Relaxed structures: I4/mmm Sr2TiO4(001) on I-42m Cu2ZnGeSe4(001)

2 cells of Sr2TiO4(001) on 1 of Cu2ZnGeSe4(001), with [110] along [100]; the film is strained by +1.3% and +1.3% in the plane and −0.6% along its normal. The learned potential PET-MAD placed the film on the substrate, for up to three pairs of terminations. DFT then relaxed up to 6 Å on each side of the interface, with the rest of the substrate held and the rest of the film rigid, and the same atoms of each slab alone.

The interface (8 Cu, 4 Ge, 24 O, 16 Se, 12 Sr, 6 Ti and 4 Zn atoms), relaxed in r2SCAN+rVV10:
74
Lattice="5.5615 0 0 0 5.5615 0 0 0 53.76" pbc="T T F"
Cu 2.776 0.016 7.337
Se 4.402 1.509 7.526
Se 1.171 4.062 7.526
Zn 2.779 2.779 8.938
Ge 5.56 5.56 8.998
Se 1.375 1.36 10.435
Se 4.185 4.201 10.435
Cu 2.781 0 11.777
Cu 0 2.781 11.777
Se 4.144 1.417 13.122
Se 1.417 4.144 13.122
Zn 0 0 14.561
Ge 2.781 2.781 14.561
Se 1.417 1.417 16.001
Se 4.144 4.144 16.001
Cu 2.781 0 17.345
Cu 0 2.781 17.345
Se 4.198 1.363 18.69
Se 1.363 4.198 18.69
Ge 0 0 20.129
Zn 2.781 2.781 20.129
Se 1.363 1.363 21.569
Se 4.198 4.198 21.569
Cu 2.792 0.011 22.916
Cu 5.559 2.779 22.907
Se 1.412 4.15 24.237
Se 4.16 1.418 24.261
Ge 2.759 2.776 25.674
Zn 5.555 5.53 25.715
Se 1.543 1.311 27.136
Se 4.071 4.166 27.125
Cu 5.323 2.427 28.142
O 4.954 2.135 29.993
O 2.149 4.977 30.109
Sr 2.3 2.236 30.168
Sr 5.044 5.046 30.184
O 0.82 0.828 32.015
O 3.612 0.822 31.994
Ti 5.035 2.227 32.038
O 0.816 3.574 31.979
O 3.629 3.6 31.973
Ti 2.249 5.01 31.959
Sr 2.239 2.228 33.798
Sr 5.018 4.992 33.801
O 4.981 2.214 33.965
O 2.199 4.951 33.984
O 2.222 2.205 36.254
O 5.002 4.986 36.254
Sr 5.003 2.209 36.422
Sr 2.222 4.989 36.422
O 0.831 0.816 38.232
O 3.612 0.816 38.231
Ti 2.222 2.208 38.232
O 0.831 3.597 38.231
O 3.612 3.597 38.232
Ti 5.003 4.988 38.232
Sr 5.003 2.208 40.041
Sr 2.222 4.989 40.041
O 2.222 2.208 40.209
O 5.003 4.988 40.209
O 4.993 2.203 42.5
O 2.212 4.984 42.5
Sr 2.227 2.211 42.665
Sr 5.007 4.992 42.665
O 0.829 0.819 44.486
O 3.608 0.813 44.486
Ti 5.016 2.213 44.499
O 0.827 3.594 44.486
O 3.61 3.6 44.486
Ti 2.235 4.994 44.499
Sr 2.234 2.212 46.24
Sr 5.014 4.993 46.24
O 4.989 2.201 46.421
O 2.208 4.982 46.421

The strained slab of I4/mmm Sr2TiO4(001) alone (24 O, 12 Sr and 6 Ti atoms), relaxed in r2SCAN+rVV10:
42
Lattice="5.5615 0 0 0 5.5615 0 0 0 30.24" pbc="T T F"
O 5.014 2.194 6.935
O 2.23 4.981 6.935
Sr 2.233 2.209 7.12
Sr 5.014 4.992 7.12
O 0.843 0.813 8.874
O 3.622 0.812 8.872
Ti 5.014 2.208 8.861
O 0.84 3.593 8.871
O 3.623 3.593 8.869
Ti 2.233 4.989 8.862
Sr 2.234 2.206 10.699
Sr 5.012 4.986 10.699
O 5.011 2.201 10.856
O 2.234 4.978 10.856
O 2.234 2.201 13.144
O 5.014 4.981 13.144
Sr 5.015 2.204 13.311
Sr 2.234 4.985 13.311
O 0.843 0.812 15.121
O 3.623 0.812 15.121
Ti 2.234 2.203 15.121
O 0.843 3.592 15.121
O 3.624 3.593 15.121
Ti 5.015 4.984 15.121
Sr 5.015 2.204 16.931
Sr 2.234 4.985 16.931
O 2.234 2.203 17.099
O 5.014 4.984 17.099
O 5.005 2.199 19.389
O 2.224 4.979 19.389
Sr 2.239 2.207 19.554
Sr 5.019 4.988 19.554
O 0.841 0.815 21.375
O 3.62 0.808 21.376
Ti 5.027 2.208 21.389
O 0.839 3.589 21.376
O 3.622 3.595 21.375
Ti 2.247 4.989 21.389
Sr 2.246 2.208 23.13
Sr 5.026 4.988 23.13
O 5.001 2.196 23.311
O 2.22 4.977 23.311
